Computed properties of Cd2ZnWO6 (R3)

Cd2ZnWO6 was built from Mg2ZnWO6 (R3; itself a constructed crystal) by replacing Mg by Cd.

VASP relaxed the cell in r2SCAN, with PBE PAW potentials (O, Zn, Cd, W_sv), a 520 eV cutoff, Gaussian smearing of 0.1 eV. That geometry also served for the hybrid HSE06 (VASP). A copy was also relaxed with PBEsol (VASP).

Computing times, on virtual CPUs of a shared Intel Xeon server
Method | k-points | One run
r2SCAN (VASP) | 8×8×8 | 4.1 min on 12 CPUs
PBEsol (VASP) | 8×8×8 | 3.8 min on 2 CPUs
rSCAN (VASP) | 8×8×8 | 9.6 min on 6 CPUs
DD-RSH-CAM (VASP) | 5×5×5 | 68 min on 16 CPUs
HSE06 (VASP) | 5×5×5 | 67 min on 16 CPUs
HSE06+BSE (VASP) | 7×7×7 | 58 min on 16 CPUs
One run is the wall time to compute the 10-atom cell from scratch, at fixed geometry with those k-points, plus any analysis of its bands, orbitals and charges, which differs between methods. One run of DD-RSH-CAM (VASP) leaves out the run for its permittivity. The time of a method with +BSE in its name includes its semilocal bands and screening, but not the run whose gap it borrows.

Spin-orbit coupling is left out of the properties listed below, though the crystal holds W.

The crystal is trigonal (R3). Its primitive cell in extended XYZ format, in Å:
10
Lattice="2.7078 1.5634 4.8844 -2.7078 1.5634 4.8844 0 -3.1267 4.8844" pbc="T T T"
O -1.171 1.496 6.573
O 1.881 0.266 6.573
O -0.71 -1.762 6.573
O -1.727 0.272 8.806
O 1.099 1.359 8.806
O 0.628 -1.632 8.806
Cd 0 0 14.502
Cd 0 0 10.47
Zn 0 0 7.046
W 0 0 3.002

Zn has 6 O at 1.96 to 2.48 Å; Cd has 6 O at 2.23 to 2.41 Å; W has 6 O at 1.86 to 2.02 Å.

Property | Method and value
Band gap (eV) | r2SCAN gives 2.78, HSE06 gives 3.87, PBEsol gives 2.32
Formation energy (eV/atom) | r2SCAN gives −1.783, PBEsol gives −1.615
Volume per atom (Å³) | r2SCAN gives 12.41, PBEsol gives 12.31
Harmonic-mean electron mass (m_e) | r2SCAN gives 0.718
Harmonic-mean hole mass (m_e) | r2SCAN gives 1.30, PBEsol gives 1.22

In r2SCAN the valence edge is mainly O p. Excitons were added by the Bethe-Salpeter equation (HSE06+BSE, in VASP), on r2SCAN bands moved rigidly to the gap of HSE06. In tests, such excitons' binding energies lay 10 to 90% above those of published calculations. The ions are held still. In a polar crystal their screening weakens the real binding, at times severalfold if it is well under 1 eV. The equation's k-mesh and limited bands can put its refractive index 5% off, or 10% near the absorption edge. HSE06's gap is often 1 to 3 eV too narrow in a wide-gap crystal, and about 1 eV in a thin film, which puts the excitons too low by as much, and an index up to 15% too high. In HSE06+BSE, the lowest direct exciton's binding energy is 0.46 eV, the lowest bright exciton's energy is 3.46 eV and the mean refractive index at 589 nm is 2.32. The binding energy counts from the smallest direct gap, and that exciton is bright.

At 0 K, the machine-learned potential MACE-MPA-0 finds no imaginary vibration in a supercell of 80 atoms.